Relaxed crystal structures

K3Mn2Si2O8 (C2), relaxed in PBE:
{"group": "C2", "cell": {"a": 8.188, "b": 7.445, "c": 8.068, "beta": 89.56}, "sites": [["K", "4c", 0.7775, 0, 0.2787], ["K", "2a", 0, 0.7483, 0], ["Mn", "4c", 0.2182, 0.0026, 0.2515], ["Si", "2a", 0, 0.2917, 0], ["Si", "2b", 0, 0.6991, 0.5], ["O", "4c", 0.059, 0.1647, 0.155], ["O", "4c", 0.1554, 0.4231, 0.9448], ["O", "4c", 0.9338, 0.8192, 0.6586], ["O", "4c", 0.8498, 0.5735, 0.4328]]}

K3Mn2Ge2O8 (C2), relaxed in PBE:
{"group": "C2", "cell": {"a": 8.365, "b": 7.564, "c": 8.236, "beta": 89.49}, "sites": [["K", "4c", 0.7818, 0, 0.2749], ["K", "2a", 0, 0.7483, 0], ["Mn", "4c", 0.2134, -0.0009, 0.2519], ["Ge", "2a", 0, 0.2946, 0], ["Ge", "2b", 0, 0.6866, 0.5], ["O", "4c", 0.0554, 0.1602, 0.1669], ["O", "4c", 0.1662, 0.4349, 0.9477], ["O", "4c", 0.9375, 0.8107, 0.6736], ["O", "4c", 0.8382, 0.5519, 0.437]]}

Sr2MnTaO6 (I4/m), relaxed in PBE:
{"group": "I4/m", "cell": {"a": 5.471, "c": 8.549}, "sites": [["Sr", "4d", 0, 0.5, 0.25], ["Mn", "2a", 0, 0, 0], ["Ta", "2b", 0, 0, 0.5], ["O", "4e", 0, 0, 0.2677], ["O", "8h", 0.2878, 0.2021, 0]]}

La3Mn2Ta2O12 (P1), relaxed in PBE:
{"group": "P1", "cell": {"a": 5.667, "b": 5.764, "c": 7.883, "alpha": 90.81, "beta": 89.9, "gamma": 92.41}, "sites": [["La", "1a", 0.993, 0.033, 0.25], ["La", "1a", 0.5066, 0.5425, 0.2524], ["La", "1a", -0.0013, 0.9506, 0.7468], ["Mn", "1a", 0.4904, 0.0118, -0.0012], ["Mn", "1a", 0.0051, 0.495, 0.5046], ["Ta", "1a", 0.4928, 0.0149, 0.512], ["Ta", "1a", -0.0052, 0.494, 0.9894], ["O", "1a", 0.0823, 0.4722, 0.2537], ["O", "1a", 0.4192, 0.9926, 0.2541], ["O", "1a", 0.9327, 0.5197, 0.752], ["O", "1a", 0.576, 0.0155, 0.7501], ["O", "1a", 0.7164, 0.2822, 0.0614], ["O", "1a", 0.7569, 0.8011, 0.4543], ["O", "1a", 0.2552, 0.7242, 0.9809], ["O", "1a", 0.2012, 0.1887, 0.5342], ["O", "1a", 0.7143, 0.2789, 0.4517], ["O", "1a", 0.7835, 0.7586, 0.0555], ["O", "1a", 0.2635, 0.7363, 0.5291], ["O", "1a", 0.165, 0.2014, 0.9695]]}

LaBiMn2O6 (Pmn21), relaxed in PBE:
{"group": "Pmn2_1", "cell": {"a": 7.849, "b": 5.644, "c": 5.518}, "sites": [["La", "2a", 0, 0.7912, 0.992], ["Bi", "2a", 0, 0.2988, 0.5125], ["Mn", "4b", 0.75, 0.7501, 0.5006], ["O", "2a", 0, 0.2291, 0.0878], ["O", "2a", 0, 0.7304, 0.4273], ["O", "4b", 0.7938, 0.044, 0.7095], ["O", "4b", 0.7097, 0.4618, 0.2859]]}
